Relaxed surfaces of Ge17Ni48Ag13 (P3)

Miller indices refer to the conventional cell with roughly a = 5.0 Å, c = 44.8 Å. A slab's termination, or an adsorbate's site, needn't be the most stable one. Unless it was free, the lattice is the bulk crystal's, which may come from another functional.

A (0001) slab (13 Ag, 17 Ge and 48 Ni atoms), relaxed in RPBE with the first 67 atoms held:
78
Lattice="5.0973 0 0 -2.5487 4.4144 0 0 0 57.8108" pbc="T T F"
Ni 2.549 0.004 12.065
Ni 1.278 2.205 12.065
Ni 3.819 2.205 12.065
Ge 0 0 12.222
Ni 1.286 0.742 14.189
Ni 3.811 0.743 14.189
Ge 0 2.943 14.153
Ni 2.548 2.929 14.189
Ni 0 1.475 16.26
Ge 2.549 1.471 16.29
Ni -1.272 3.677 16.26
Ni 1.271 3.677 16.26
Ge 0 0 18.345
Ni -1.272 2.208 18.354
Ni 1.272 2.208 18.354
Ni 0 4.412 18.354
Ni 1.274 0.735 20.437
Ni 3.824 0.735 20.437
Ge 0 2.943 20.443
Ni 2.549 2.944 20.437
Ni 0 1.471 22.523
Ge 2.549 1.471 22.521
Ni -1.275 3.679 22.523
Ni 1.275 3.679 22.523
Ge 0 0 24.61
Ni 2.549 0 24.608
Ni -1.274 2.207 24.608
Ni 1.274 2.207 24.608
Ni 1.275 0.736 26.694
Ni 3.823 0.736 26.694
Ge 0 2.943 26.693
Ni 2.549 2.943 26.694
Ni 0 1.472 28.779
Ge 2.549 1.471 28.78
Ni -1.274 3.679 28.779
Ni 1.274 3.679 28.779
Ge 0 0 30.864
Ni 2.549 0 30.865
Ni -1.274 2.207 30.865
Ni 1.274 2.207 30.865
Ni 1.274 0.736 32.949
Ni 3.823 0.736 32.949
Ni 2.549 2.943 32.949
Ge 0 2.943 32.954
Ni 0 1.47 35.036
Ge 2.549 1.471 35.031
Ni -1.275 3.679 35.036
Ni 1.276 3.679 35.036
Ge 0 0 37.133
Ni 2.549 0.002 37.118
Ni 1.276 2.206 37.118
Ni 3.821 2.206 37.118
Ni 1.279 0.737 39.213
Ni 3.82 0.739 39.213
Ge 0 2.943 39.185
Ni 2.548 2.939 39.213
Ni 0.001 1.485 41.282
Ge 2.549 1.471 41.332
Ni -1.264 3.671 41.282
Ni 1.262 3.673 41.282
Ge 0 0 43.257
Ni -1.268 2.208 43.41
Ni 1.271 2.212 43.41
Ni -0.003 4.409 43.41
Ag 2.549 1.471 45.784
Ag 0 2.943 45.794
Ag 0 0 45.884
Ag 0.849 1.485 7.218
Ag -1.687 2.937 7.218
Ag 0.839 4.407 7.218
Ag 0 0 9.594
Ag 2.549 1.471 9.692
Ag 0 2.943 9.711
Ag 1.7 0.016 48.296
Ag 4.233 1.464 48.296
Ag 1.712 2.934 48.296
Ge 0 0 50.481
Ag 0 2.943 50.652

A (0001) slab with C added as an adsorbate (13 Ag, 1 C, 17 Ge and 48 Ni atoms), relaxed in RPBE with the first 72 atoms held:
79
Lattice="5.0973 0 0 -2.5487 4.4144 0 0 0 57.8108" pbc="T T F"
Ag 0 2.943 5.908
Ge 0 0 6.08
Ag 1.7 0.016 8.265
Ag 4.233 1.464 8.265
Ag 1.712 2.934 8.265
Ag 0 0 10.676
Ag 2.549 1.471 10.777
Ag 0 2.943 10.767
Ni -1.268 2.208 13.151
Ni 1.271 2.212 13.151
Ni -0.003 4.409 13.151
Ge 0 0 13.304
Ge 2.549 1.471 15.228
Ni 0.001 1.485 15.279
Ni -1.264 3.671 15.279
Ni 1.262 3.673 15.279
Ni 1.279 0.737 17.348
Ni 3.82 0.739 17.348
Ni 2.548 2.939 17.348
Ge 0 2.943 17.376
Ge 0 0 19.428
Ni 2.549 0.002 19.443
Ni 1.276 2.206 19.443
Ni 3.821 2.206 19.443
Ni 0 1.47 21.525
Ge 2.549 1.471 21.53
Ni -1.275 3.679 21.525
Ni 1.276 3.679 21.525
Ni 1.274 0.736 23.612
Ni 3.823 0.736 23.612
Ge 0 2.943 23.607
Ni 2.549 2.943 23.612
Ge 0 0 25.697
Ni 2.549 0 25.696
Ni -1.274 2.207 25.696
Ni 1.274 2.207 25.696
Ni 0 1.472 27.782
Ge 2.549 1.471 27.78
Ni -1.274 3.679 27.782
Ni 1.274 3.679 27.782
Ni 1.275 0.736 29.867
Ni 3.823 0.736 29.867
Ge 0 2.943 29.867
Ni 2.549 2.943 29.867
Ge 0 0 31.951
Ni 2.549 0 31.953
Ni -1.274 2.207 31.953
Ni 1.274 2.207 31.953
Ni 0 1.471 34.037
Ge 2.549 1.471 34.04
Ni -1.275 3.679 34.037
Ni 1.275 3.679 34.037
Ni 1.274 0.735 36.124
Ni 3.824 0.735 36.124
Ge 0 2.943 36.117
Ni 2.549 2.944 36.124
Ge 0 0 38.216
Ni -1.272 2.208 38.207
Ni 1.272 2.208 38.207
Ni 0 4.412 38.207
Ni 0 1.475 40.301
Ge 2.549 1.471 40.27
Ni -1.272 3.677 40.301
Ni 1.271 3.677 40.301
Ni 1.286 0.742 42.372
Ni 3.811 0.743 42.372
Ge 0 2.943 42.408
Ni 2.548 2.929 42.372
Ge 0 0 44.339
Ni 2.549 0.004 44.495
Ni 1.278 2.205 44.495
Ni 3.819 2.205 44.495
Ag 0.005 2.922 46.843
Ag 2.567 1.455 46.861
Ag 2.55 4.404 46.963
Ag 1.04 1.413 49.361
Ag 3.359 3.006 49.388
Ag 0.797 4.213 49.406
C -0.8 1.403 50.226

A (0001) slab with C added as an adsorbate (13 Ag, 1 C, 17 Ge and 48 Ni atoms), relaxed in RPBE with the first 73 atoms held:
79
Lattice="5.0973 0 0 -2.5487 4.4144 0 0 0 57.8108" pbc="T T F"
Ag 0.849 1.485 5.968
Ag -1.687 2.937 5.968
Ag 0.839 4.407 5.968
Ag 0 0 8.344
Ag 2.549 1.471 8.442
Ag 0 2.943 8.461
Ni 2.549 0.004 10.815
Ni 1.278 2.205 10.815
Ni 3.819 2.205 10.815
Ge 0 0 10.972
Ni 1.286 0.742 12.939
Ni 3.811 0.743 12.939
Ge 0 2.943 12.903
Ni 2.548 2.929 12.939
Ni 0 1.475 15.01
Ge 2.549 1.471 15.04
Ni -1.272 3.677 15.01
Ni 1.271 3.677 15.01
Ge 0 0 17.095
Ni -1.272 2.208 17.104
Ni 1.272 2.208 17.104
Ni 0 4.412 17.104
Ni 1.274 0.735 19.187
Ni 3.824 0.735 19.187
Ge 0 2.943 19.193
Ni 2.549 2.944 19.187
Ni 0 1.471 21.273
Ge 2.549 1.471 21.271
Ni -1.275 3.679 21.273
Ni 1.275 3.679 21.273
Ge 0 0 23.36
Ni 2.549 0 23.358
Ni -1.274 2.207 23.358
Ni 1.274 2.207 23.358
Ni 1.275 0.736 25.444
Ni 3.823 0.736 25.444
Ge 0 2.943 25.443
Ni 2.549 2.943 25.444
Ni 0 1.472 27.529
Ge 2.549 1.471 27.53
Ni -1.274 3.679 27.529
Ni 1.274 3.679 27.529
Ge 0 0 29.614
Ni 2.549 0 29.615
Ni -1.274 2.207 29.615
Ni 1.274 2.207 29.615
Ni 1.274 0.736 31.699
Ni 3.823 0.736 31.699
Ge 0 2.943 31.704
Ni 2.549 2.943 31.699
Ni 0 1.47 33.786
Ge 2.549 1.471 33.781
Ni -1.275 3.679 33.786
Ni 1.276 3.679 33.786
Ge 0 0 35.883
Ni 2.549 0.002 35.868
Ni 1.276 2.206 35.868
Ni 3.821 2.206 35.868
Ge 0 2.943 37.935
Ni 1.279 0.737 37.963
Ni 3.82 0.739 37.963
Ni 2.548 2.939 37.963
Ni 0.001 1.485 40.032
Ni -1.264 3.671 40.032
Ni 1.262 3.673 40.032
Ge 2.549 1.471 40.082
Ge 0 0 42.007
Ni -1.268 2.208 42.16
Ni 1.271 2.212 42.16
Ni -0.003 4.409 42.16
Ag 2.549 1.471 44.534
Ag 0 2.943 44.544
Ag 0 0 44.634
Ag 1.65 0.017 46.991
Ag 4.204 1.454 47.03
Ag 1.669 2.89 47.058
C 0.666 4.241 48.569
Ag -0.933 3.026 49.572
Ge 4.464 0.287 49.861

A (0001) slab with CH3 added as an adsorbate (13 Ag, 1 C, 17 Ge, 3 H and 48 Ni atoms), relaxed in RPBE with the first 73 atoms held:
82
Lattice="5.0973 0 0 -2.5487 4.4144 0 0 0 57.8108" pbc="T T F"
Ag 0.849 1.485 5.968
Ag -1.687 2.937 5.968
Ag 0.839 4.407 5.968
Ag 0 0 8.344
Ag 2.549 1.471 8.442
Ag 0 2.943 8.461
Ni 2.549 0.004 10.815
Ni 1.278 2.205 10.815
Ni 3.819 2.205 10.815
Ge 0 0 10.972
Ni 1.286 0.742 12.939
Ni 3.811 0.743 12.939
Ge 0 2.943 12.903
Ni 2.548 2.929 12.939
Ni 0 1.475 15.01
Ge 2.549 1.471 15.04
Ni -1.272 3.677 15.01
Ni 1.271 3.677 15.01
Ge 0 0 17.095
Ni -1.272 2.208 17.104
Ni 1.272 2.208 17.104
Ni 0 4.412 17.104
Ni 1.274 0.735 19.187
Ni 3.824 0.735 19.187
Ge 0 2.943 19.193
Ni 2.549 2.944 19.187
Ni 0 1.471 21.273
Ge 2.549 1.471 21.271
Ni -1.275 3.679 21.273
Ni 1.275 3.679 21.273
Ge 0 0 23.36
Ni 2.549 0 23.358
Ni -1.274 2.207 23.358
Ni 1.274 2.207 23.358
Ni 1.275 0.736 25.444
Ni 3.823 0.736 25.444
Ge 0 2.943 25.443
Ni 2.549 2.943 25.444
Ni 0 1.472 27.529
Ge 2.549 1.471 27.53
Ni -1.274 3.679 27.529
Ni 1.274 3.679 27.529
Ge 0 0 29.614
Ni 2.549 0 29.615
Ni -1.274 2.207 29.615
Ni 1.274 2.207 29.615
Ni 1.274 0.736 31.699
Ni 3.823 0.736 31.699
Ge 0 2.943 31.704
Ni 2.549 2.943 31.699
Ni 0 1.47 33.786
Ge 2.549 1.471 33.781
Ni -1.275 3.679 33.786
Ni 1.276 3.679 33.786
Ge 0 0 35.883
Ni 2.549 0.002 35.868
Ni 1.276 2.206 35.868
Ni 3.821 2.206 35.868
Ge 0 2.943 37.935
Ni 1.279 0.737 37.963
Ni 3.82 0.739 37.963
Ni 2.548 2.939 37.963
Ni 0.001 1.485 40.032
Ni -1.264 3.671 40.032
Ni 1.262 3.673 40.032
Ge 2.549 1.471 40.082
Ge 0 0 42.007
Ni -1.268 2.208 42.16
Ni 1.271 2.212 42.16
Ni -0.003 4.409 42.16
Ag 2.549 1.471 44.534
Ag 0 2.943 44.544
Ag 0 0 44.634
Ag 4.202 1.501 46.977
Ag -0.84 4.385 47.013
Ag 1.714 2.96 47.055
Ag 0.773 1.422 49.25
Ge 3.362 0.036 49.303
C 0.726 4.266 51.364
H -0.182 3.724 51.656
H 1.612 3.73 51.728
H 3.255 0.859 51.799

A (0001) slab (13 Ag, 17 Ge and 48 Ni atoms), relaxed in RPBE with the first 73 atoms held:
78
Lattice="5.0973 0 0 -2.5487 4.4144 0 0 0 57.8108" pbc="T T F"
Ag 0.849 1.485 5.968
Ag -1.687 2.937 5.968
Ag 0.839 4.407 5.968
Ag 0 0 8.344
Ag 2.549 1.471 8.442
Ag 0 2.943 8.461
Ni 2.549 0.004 10.815
Ni 1.278 2.205 10.815
Ni 3.819 2.205 10.815
Ge 0 0 10.972
Ni 1.286 0.742 12.939
Ni 3.811 0.743 12.939
Ge 0 2.943 12.903
Ni 2.548 2.929 12.939
Ni 0 1.475 15.01
Ge 2.549 1.471 15.04
Ni -1.272 3.677 15.01
Ni 1.271 3.677 15.01
Ge 0 0 17.095
Ni -1.272 2.208 17.104
Ni 1.272 2.208 17.104
Ni 0 4.412 17.104
Ni 1.274 0.735 19.187
Ni 3.824 0.735 19.187
Ge 0 2.943 19.193
Ni 2.549 2.944 19.187
Ni 0 1.471 21.273
Ge 2.549 1.471 21.271
Ni -1.275 3.679 21.273
Ni 1.275 3.679 21.273
Ge 0 0 23.36
Ni 2.549 0 23.358
Ni -1.274 2.207 23.358
Ni 1.274 2.207 23.358
Ni 1.275 0.736 25.444
Ni 3.823 0.736 25.444
Ge 0 2.943 25.443
Ni 2.549 2.943 25.444
Ni 0 1.472 27.529
Ge 2.549 1.471 27.53
Ni -1.274 3.679 27.529
Ni 1.274 3.679 27.529
Ge 0 0 29.614
Ni 2.549 0 29.615
Ni -1.274 2.207 29.615
Ni 1.274 2.207 29.615
Ni 1.274 0.736 31.699
Ni 3.823 0.736 31.699
Ge 0 2.943 31.704
Ni 2.549 2.943 31.699
Ni 0 1.47 33.786
Ge 2.549 1.471 33.781
Ni -1.275 3.679 33.786
Ni 1.276 3.679 33.786
Ge 0 0 35.883
Ni 2.549 0.002 35.868
Ni 1.276 2.206 35.868
Ni 3.821 2.206 35.868
Ge 0 2.943 37.935
Ni 1.279 0.737 37.963
Ni 3.82 0.739 37.963
Ni 2.548 2.939 37.963
Ni 0.001 1.485 40.032
Ni -1.264 3.671 40.032
Ni 1.262 3.673 40.032
Ge 2.549 1.471 40.082
Ge 0 0 42.007
Ni -1.268 2.208 42.16
Ni 1.271 2.212 42.16
Ni -0.003 4.409 42.16
Ag 2.549 1.471 44.534
Ag 0 2.943 44.544
Ag 0 0 44.634
Ag 1.664 0.077 47.037
Ag -0.876 1.528 47.033
Ag 1.629 2.999 47.066
Ge 3.288 0.159 49.244
Ag 3.327 3.038 49.391
